Relaxed structures: amorphous La68Zr32 oxynitride with 24% N

A learned potential made each cell by melting and quenching, and DFT then relaxed it at 0 K.

A cell of the glass, with its volume free (La26N14O44Zr13), relaxed in r2SCAN+rVV10:
97
Lattice="11.5907 0 0 0 11.5907 0 0 0 11.5907" pbc="T T T"
N 0.542 8.237 0.03
N 7.732 9.981 0.001
Zr 0.999 1.316 0.077
O 2.978 1.867 0.307
La 7.971 3.997 0.28
Zr 5.252 9.639 0.359
La 2.306 4.222 0.527
O 0.384 5.486 0.619
O 3.563 6.181 0.593
N 5.543 0.197 0.723
O 8.26 6.379 0.821
O 8.232 1.653 1.069
N 3.262 9.614 1.123
N 0.425 11.325 1.466
O 0.894 2.641 1.842
O 6.305 4.148 1.849
La 5.666 6.463 1.756
La 2.066 7.51 1.913
La 10.352 6.207 2.042
O 5.938 8.894 2.213
Zr 2.334 11.024 2.233
O 9.297 4.196 2.314
La 5.24 2.153 2.372
O 9.942 8.816 2.539
La 7.468 10.631 2.468
La 10.236 2.081 2.565
O 3.277 3.874 2.81
O 9.53 11.502 3.17
O 3.208 0.909 3.409
O 3.932 7.067 3.365
Zr 11.033 10.224 3.419
O 0.58 6.746 3.637
Zr 1.933 2.61 3.687
O 1.588 9.88 3.732
O 6.419 0.74 3.862
O 0.473 1.133 4.444
La 7.879 4.191 4.431
La 4.864 9.073 4.424
O 0.464 3.828 4.483
O 5.646 3.427 4.628
La 8.611 7.926 4.618
O 6.627 6.469 4.702
O 7.144 9.693 4.672
N 9.387 2.366 4.773
La 4.087 5.153 4.788
N 9.715 5.833 5.051
O 10.297 9.841 5.246
La 8.346 0.269 5.33
Zr 0.202 5.675 5.298
O 2.983 2.896 5.469
La 4.952 1.496 5.836
Zr 11.029 2.475 5.942
La 1.88 11.374 5.874
O 2.151 5.73 6.183
N 4.104 10.8 6.281
N 4.635 7.838 6.38
O 7.152 1.591 6.918
Zr 6.232 6.637 6.85
La 2.264 7.957 6.869
O 7.704 4.859 6.987
O 8.383 7.555 6.963
O 11.341 7.131 7.051
O 1.173 1.561 7.231
N 11.122 4.236 7.181
Zr 9.525 5.796 7.188
O 8.069 10.551 7.436
O 4.926 5.177 7.491
N 10.081 1.603 7.639
La 2.34 3.707 7.718
La 10.121 9.253 7.683
O 0.744 10.296 7.7
La 5.702 9.88 7.94
O 4.252 2.337 8.182
La 6.379 3.472 8.437
Zr 8.31 0.69 8.47
Zr 0.169 0.555 8.737
O 6.22 7.618 8.65
Zr 10.206 3.279 8.959
O 2.313 7.58 9.036
O 9.606 5.309 9.354
N 6.479 0.584 9.456
O 10.025 11.136 9.458
O 8.393 2.591 9.695
O 2.459 4.772 9.799
La 4.344 6.317 9.826
O 9.973 8.182 9.77
La 0.228 6.516 10.045
O 4.446 10.011 9.992
N 1.66 0.144 10.13
La 4.104 0.884 10.065
N 11.538 2.34 10.176
O 6.29 4.906 10.333
La 7.823 7.358 10.363
La 2.14 9.488 10.43
Zr 7.289 0.383 11.322
O 5.664 7.708 11.341
La 10.314 9.748 11.534

A cell of the glass, with its volume free (La28N14O45Zr12), relaxed in r2SCAN+rVV10:
99
Lattice="11.7329 0 0 0 11.7329 0 0 0 11.7329" pbc="T T T"
O 0.349 7.926 0.031
La 9.981 6.353 0.136
N 8.774 1.62 0.523
La 7.482 3.684 0.495
Zr 7.066 0.418 0.573
N 11.565 0.75 0.567
Zr 8.848 9.371 0.957
O 5.723 1.905 1.13
La 10.835 2.943 1.141
Zr 4.691 6.329 1.247
Zr 1.667 6.995 1.182
O 3.385 8.11 1.21
La 0.507 10.344 1.247
O 0.37 5.372 1.274
La 3.78 11.731 1.384
N 7.226 10.411 1.723
Zr 2.019 3.945 1.806
O 5.866 4.739 1.803
O 9.156 4.722 1.774
O 9.196 7.571 2.039
O 3.105 2.21 2.188
O 10.109 10.163 2.415
N 3.051 5.564 2.686
O 5.593 7.421 2.671
O 0.97 7.817 2.889
N 2.237 10.835 2.94
N 0.664 3.388 3.231
La 7.418 6.221 3.35
La 5.191 2.82 3.392
La 11.051 5.816 3.551
La 3.392 8.69 3.688
La 1.617 1.242 3.895
La 8.336 11.045 3.97
N 6.829 1.115 4.116
La 11.333 9.319 4.38
O 6.645 4.254 4.532
Zr 2.924 5.465 4.735
O 3.852 1.103 4.963
O 9.623 4.686 4.997
O 10.466 11.31 5.172
O 1.032 5.642 5.327
O 4.562 10.017 5.269
O 3.84 3.877 5.442
N 10.393 7.382 5.414
La 8.173 2.747 5.497
Zr 5.622 0.275 5.641
O 4.046 6.835 5.573
O 1.637 8.926 5.589
O 7.27 6.833 5.655
O 7.176 10.633 6.003
O 1.273 1.365 6.224
La 0.031 3.59 6.187
La 2.635 10.856 6.401
Zr 9.093 6.163 6.516
La 5.749 5.006 6.68
O 6.337 1.868 6.823
La 6.009 8.706 6.805
O 9.995 2.309 6.959
La 0.488 7.279 7.01
O 7.927 4.455 7.314
La 3.353 2.378 7.369
La 11.136 0.233 7.501
O 10.713 5.221 7.718
N 4.523 11.664 7.702
O 1.553 3.767 7.875
O 11.357 9.325 8.103
O 5.783 6.772 8.242
O 8.579 7.258 8.21
O 1.722 11.308 8.64
O 4.387 4.195 8.702
La 6.84 0.389 8.758
O 9.164 11.72 8.769
O 6.734 9.567 8.886
La 9.347 3.463 8.975
O 1.426 6.884 9.149
La 9.141 9.346 9.138
La 3.805 6.655 9.484
N 3.664 9.114 9.592
Zr 3.645 11.19 9.556
N 11.224 1.525 9.673
O 3.172 1.729 9.788
Zr 7.269 6.638 9.76
La 0.981 4.639 9.864
La 1.158 9.2 9.869
O 6.754 2.341 10.158
O 8.189 5.063 10.461
Zr 1.222 1.204 10.748
La 4.627 3.111 10.698
O 10.674 4.307 10.81
Zr 9.944 0.391 10.937
O 8.004 10.976 10.942
N 8.243 8.016 11.033
O 5.26 11.531 10.962
N 5.579 6.707 11.104
La 5.869 9.183 11.081
O 10.432 10.088 11.212
N 2.262 11.18 11.435
O 1.474 3.048 11.681
O 2.931 5.521 11.681

A cell of the glass, with its volume free (La26N14O44Zr13), relaxed in r2SCAN+rVV10:
97
Lattice="11.6121 0 0 0 11.6121 0 0 0 11.6121" pbc="T T T"
La 8.057 0.181 0.195
La 11.082 2.183 0.361
Zr 5.497 5.004 0.432
Zr 0.673 9.863 0.456
O 7.029 6.642 0.6
La 9.222 8.281 0.718
O 1.34 6.047 0.84
La 4.429 11.301 0.852
La 3.136 7.622 1.176
N 11.518 11.563 1.438
La 2.41 3.893 1.477
O 7.136 4.141 1.484
O 5.437 8.971 1.516
O 9.638 5.942 1.581
O 8.767 10.338 1.82
O 11.336 8.259 1.856
N 3.026 1.606 2.04
N 9.153 1.67 2.026
N 4.322 5.434 1.996
N 2.371 10.093 1.978
O 6.31 0.148 2.077
O 0.03 4.076 2.211
Zr 11.505 6.177 2.361
Zr 1.559 0.397 2.713
Zr 10.057 0.086 2.913
La 6.927 2.188 3.01
La 7.312 6.039 3.113
O 8.519 8.05 3.201
La 6.94 9.755 3.304
O 2.735 7.436 3.552
N 11.601 1.149 3.994
La 10.314 3.24 4.041
Zr 2.387 9.427 3.992
O 2.533 4.321 4.067
Zr 3.991 5.784 4.119
O 5.474 4.195 4.379
N 11.186 6.556 4.399
O 5.672 7.132 4.407
Zr 10.287 8.576 4.356
La 3.709 2.269 4.475
O 9.106 10.517 4.453
O 2.716 11.575 4.545
O 8.579 5 4.696
N 0.52 9.564 4.716
O 8.313 2.171 4.836
N 5.625 1.114 5.207
O 3.568 9.379 5.713
La 0.691 0.356 6.091
La 7.029 3.833 6.097
O 3.399 6.068 6.146
La 8.137 0.192 6.25
Zr 10.11 5.872 6.15
O 9.668 8.08 6.164
Zr 4.561 11.271 6.183
N 10.836 3.937 6.311
La 1.545 4.392 6.344
O 2.392 2.225 6.516
La 5.241 7.931 6.542
N 6.18 10.117 6.534
La 1.318 7.943 6.624
O 10.211 0.798 7.084
O 8.388 5.632 7.365
O 7.615 2.22 7.839
N 11.442 6.516 7.81
O 0.733 9.94 7.819
O 5.766 4.736 8.063
O 4.212 0.096 8.166
O 3.175 7.921 8.15
La 9.918 2.849 8.265
O 8.703 10.388 8.402
La 9.708 8.226 8.569
O 2.076 4.505 8.689
O 0.352 1.782 8.776
La 3.896 5.902 8.89
La 6.442 10.397 8.949
Zr 7.324 5.957 8.992
N 6.347 7.734 8.964
La 10.842 11.296 9.208
La 2.344 2.228 9.329
La 2.718 9.876 9.286
La 5.951 2.568 9.408
La 0.395 5.509 10.145
N 9.024 6.527 10.244
O 9.575 1.268 10.418
O 7.125 4.378 10.403
O 4.686 9.711 10.62
O 1.396 11.289 10.623
O 6.023 0.707 10.711
O 10.223 4.038 10.668
O 10.664 9.396 10.765
O 4.376 3.742 10.87
O 4.585 6.633 11.039
O 1.872 8.52 11.038
O 7.544 9.496 11.011
O 1.318 3.367 11.07
Zr 5.997 8.226 11.223
Zr 8.714 5.02 11.593

A cell of the glass, with its volume free (La29N15O47Zr13), relaxed in r2SCAN+rVV10:
104
Lattice="11.9668 0 0 0 11.9668 0 0 0 11.9668" pbc="T T T"
Zr 7.115 2.065 0.003
O 8.394 6.334 0.345
O 0.277 10.06 0.41
La 11.404 6.781 0.584
La 5.865 6.491 0.679
Zr 6.293 10.571 0.692
O 10.575 4.549 0.844
N 11.723 1.685 0.994
Zr 8.499 8.345 0.972
O 4.707 4.573 1.3
Zr 3.939 0.619 1.351
Zr 9.87 2.493 1.513
La 2.497 9.253 1.508
O 5.938 1.384 1.613
O 2.129 11.781 1.722
O 7.891 3.452 1.847
La 10.57 11.115 1.894
O 1.11 7.352 1.99
La 2.673 5.477 2.136
O 8.254 10.058 2.12
O 4.156 7.384 2.172
O 10.175 7.777 2.362
N 4.933 10.783 2.528
O 9.098 0.883 2.589
O 3.462 2.138 2.649
O 7.382 7.367 2.621
La 8.782 5.403 2.706
La 1.181 1.756 3.001
La 5.631 3.36 3.167
O 10.646 3.055 3.522
La 6.922 11.932 3.597
N 11.627 0.043 3.714
O 1.89 9.509 3.926
N 1.113 4.948 3.977
O 4 4.994 4.017
La 0.216 7.538 4.137
O 7.083 5.032 4.348
La 8.852 8.658 4.321
Zr 3.855 10.417 4.311
La 5.388 6.952 4.367
O 6.283 1.855 4.798
O 2.66 0.024 4.985
La 9.816 1.144 5.012
Zr 11.353 4.32 4.989
N 10.204 6.005 4.995
Zr 0.717 10.951 5.08
O 11.134 9.455 5.173
O 8.366 10.731 5.162
O 5.414 11.318 5.331
Zr 2.602 4.983 5.525
N 4.382 8.862 5.52
O 7.398 7.645 5.802
O 1.29 6.883 6.132
La 4.495 1.225 6.203
O 3.265 3.192 6.244
O 9.893 3.317 6.229
La 8.266 5.293 6.284
N 4.016 6.252 6.421
N 11.949 0.328 6.643
O 0.665 4.267 6.711
Zr 2.853 8.011 6.744
La 6.313 9.68 6.826
O 1.681 9.951 6.948
La 10.115 10.412 7.334
N 9.011 0.593 7.644
La 11.659 6.204 8.013
Zr 1.37 11.551 8.091
O 3.043 0.926 8.18
La 10.564 2.079 8.207
La 1.975 3.006 8.174
La 5.143 5.965 8.412
O 10.475 8.103 8.464
O 8.135 9.889 8.475
O 7.771 5.72 8.616
O 5.932 8.089 8.634
O 5.33 11.092 8.641
N 2.847 7.603 8.736
O 11.648 10.961 9.161
O 10.845 4.312 9.346
O 3.103 4.621 9.314
La 7.517 0.044 9.365
O 0.566 1.741 9.618
La 8.234 7.968 9.552
O 2.335 10.804 9.838
Zr 4.206 0.407 10.037
La 4.351 9.119 10.074
N 5.802 1.663 10.245
O 0.365 6.565 10.247
La 0.236 9.062 10.247
Zr 2.459 6.417 10.389
La 8.736 4.617 10.69
O 4.542 6.43 10.766
La 4.28 3.61 11.214
La 0.152 3.502 11.265
O 6.62 4.055 11.317
N 9.083 2.385 11.435
O 2.386 8.176 11.433
La 1.073 0.204 11.482
N 3.114 1.526 11.508
O 9.948 8.461 11.478
N 4.588 11.019 11.657
N 6.785 8.776 11.771
O 7.541 11.89 11.777
O 1.926 4.892 11.892

A cell of the glass, with its volume free (La26N14O44Zr13), relaxed in r2SCAN+rVV10:
97
Lattice="11.5722 0 0 0 11.5722 0 0 0 11.5722" pbc="T T T"
O 4.824 6.744 0.148
O 10.85 8.183 0.337
N 4.875 0.051 0.367
La 10.944 5.833 0.43
La 4.945 4.381 0.513
O 7.394 4.569 0.496
O 10.522 0.011 0.573
O 0.692 3.48 0.569
La 10.278 2.245 0.944
La 0.975 9.806 0.886
La 9.005 9.778 0.974
N 6.521 9.303 1.095
Zr 3.035 0.687 1.229
O 1.599 5.972 1.334
N 3.284 2.645 1.431
O 7.395 0.764 1.566
O 8.536 7.089 1.901
Zr 5.9 10.974 2.094
Zr 1.886 3.964 2.224
O 10.528 4.587 2.379
O 1.373 0.08 2.462
La 8.135 4.694 2.629
N 2.28 8.847 2.558
O 10.639 9.895 2.755
O 4.166 0.059 3.056
N 3.572 4.988 3.076
Zr 2.423 6.919 3.064
La 6.711 7.95 3.106
N 9.896 1.773 3.295
Zr 11.167 0.082 3.613
O 6.692 2.751 3.61
O 6.302 5.72 3.579
La 10.43 7.674 3.603
Zr 7.967 1.1 3.688
N 7.214 10.71 3.726
La 4.263 2.364 3.954
O 1.517 2.951 3.953
O 0.804 6.252 4.18
La 2.777 10.208 4.464
La 11.057 4.167 4.729
N 8.387 8.165 4.735
O 9.087 5.368 4.808
Zr 4.665 5.642 4.771
N 3.605 7.404 4.899
O 0.948 11.49 5.165
N 9.875 11.291 5.326
O 11.456 8.612 5.42
Zr 8.176 10.038 5.468
O 7.588 1.365 5.726
O 3.781 0.898 5.812
O 4.371 3.867 5.781
La 7.19 3.768 5.911
O 6.139 6.048 6.434
La 1.79 2.021 6.451
La 1.479 7.045 6.461
La 8.561 6.857 6.626
Zr 11.428 10.235 6.582
Zr 9.467 1.351 6.737
O 0.986 4.289 6.662
O 1.895 9.564 6.809
N 6.625 10.046 6.828
N 9.353 3.416 7.044
La 5.013 8.173 7.345
La 5.577 0.542 7.389
O 11.411 0.853 7.419
O 10.822 6.626 7.402
O 9.309 9.157 7.369
O 6.262 2.911 7.816
O 8.69 0.391 8.233
O 3.288 6.606 8.178
La 4.371 4.293 8.328
La 11.091 4.507 8.441
O 4.312 10.247 8.457
O 2.697 2.098 8.611
Zr 7.747 9.888 8.646
O 0.035 10.02 8.716
La 2.267 10.863 8.957
N 6.618 8.291 9.18
La 10.601 8.032 9.385
La 7.762 3.717 9.584
O 6.025 5.202 9.645
O 6.539 11.275 9.669
La 10.481 0.363 9.768
O 11.48 2.584 9.855
O 9.223 5.783 9.959
O 0.519 6.19 9.973
O 9.141 9.789 10.245
O 3.141 4.296 10.448
Zr 1.841 2.576 10.527
O 5.764 2.652 10.617
La 2.707 6.712 10.552
O 2.517 9.124 10.625
O 8.584 1.842 10.814
La 4.976 9.522 10.754
La 7.152 6.822 10.996
N 1.829 0.6 11.092
Zr 6.624 1.032 11.164

A cell of the glass, with its volume free (La28N14O47Zr13), relaxed in r2SCAN+rVV10:
102
Lattice="11.9093 0 0 0 11.9093 0 0 0 11.9093" pbc="T T T"
La 4.482 11.396 0.016
O 3.065 9.429 0.191
O 5.756 6.689 0.326
O 8.255 0.997 0.398
N 9.071 6.803 0.416
O 8.831 9.95 0.399
N 8.146 4 0.527
O 2.981 6.297 0.48
O 11.312 3.188 0.723
Zr 10.037 4.985 0.801
Zr 0.997 1.742 0.856
N 11.672 0.097 0.984
O 5.762 9.82 1.157
O 2.725 0.494 1.303
La 1.397 5.042 1.52
La 1.307 10.166 1.679
La 4.116 7.914 1.751
La 7.257 6.115 1.896
La 9.874 8.433 1.953
O 5.419 0.653 2.108
La 6.951 2.563 2.112
La 7.642 11.032 2.124
O 4.772 3.586 2.395
O 0.242 8.198 2.362
Zr 3.632 1.878 2.624
N 1.739 2.837 2.551
N 10.849 5.483 2.645
O 7.652 8.293 2.603
O 3.045 9.431 3.143
La 10.726 0.805 3.163
O 8.428 1.433 3.501
O 9.681 10.559 3.465
O 7.355 4.494 3.589
N 1.921 5.919 3.745
O 0.391 11.061 3.796
Zr 0.077 6.799 3.948
O 5.219 7.205 3.908
La 4.634 10.856 3.918
O 10.034 7.881 4.423
O 6.845 10.71 4.392
N 3.678 1.127 4.487
La 5.078 4.911 4.456
La 9.542 4.181 4.6
La 1.341 3.591 4.846
O 11.215 2.386 4.882
La 7.162 8.363 4.942
Zr 10.916 9.832 4.949
O 0.608 8.55 5.34
La 2.984 7.686 5.461
La 7.365 0.997 5.628
La 1.824 11.495 5.623
N 11.34 5.582 5.719
O 5.95 3.022 5.764
O 3.653 9.911 5.842
O 3.42 4.056 5.935
O 8.246 6.112 6.259
O 11.443 11.312 6.296
Zr 4.132 2.148 6.412
O 8.814 2.948 6.398
Zr 9.94 7.134 6.46
O 2.003 1.722 6.645
O 9.721 9.196 6.627
O 5.178 6.06 6.724
O 8.789 0.214 7.109
N 6.378 8.982 7.063
O 5.389 0.617 7.178
La 10.608 1.564 7.287
N 2.236 6.337 7.354
La 7.151 4.214 7.465
Zr 0.381 5.541 7.589
Zr 3.807 5.025 7.928
O 2.084 10.889 7.959
La 4.472 10.343 8.092
N 10.978 6.913 8.192
La 8.08 10.232 8.233
Zr 6.094 7.394 8.328
La 11.896 9.928 8.343
N 4.26 2.89 8.391
O 0.117 3.624 8.408
La 1.966 1.264 8.988
O 7.351 2.494 9.014
O 11.644 0.298 9.129
O 5.774 5.33 9.147
Zr 5.575 1.431 9.261
O 7.832 7.845 9.362
N 4.772 8.351 9.468
O 9.921 9.908 9.635
O 6.428 11.374 9.687
O 3.889 0.304 9.833
O 3.11 5.332 9.817
O 9.928 2.346 10.222
La 10.293 7.596 10.32
O 0.506 8.647 10.337
Zr 11.637 3.462 10.45
La 2.592 7.66 10.382
N 1.44 2.543 10.963
Zr 8.021 2.525 11.023
O 11.409 5.386 11.15
La 10.155 11.75 11.1
O 5.853 2.302 11.199
La 4.77 4.716 11.161
La 7 8.577 11.411
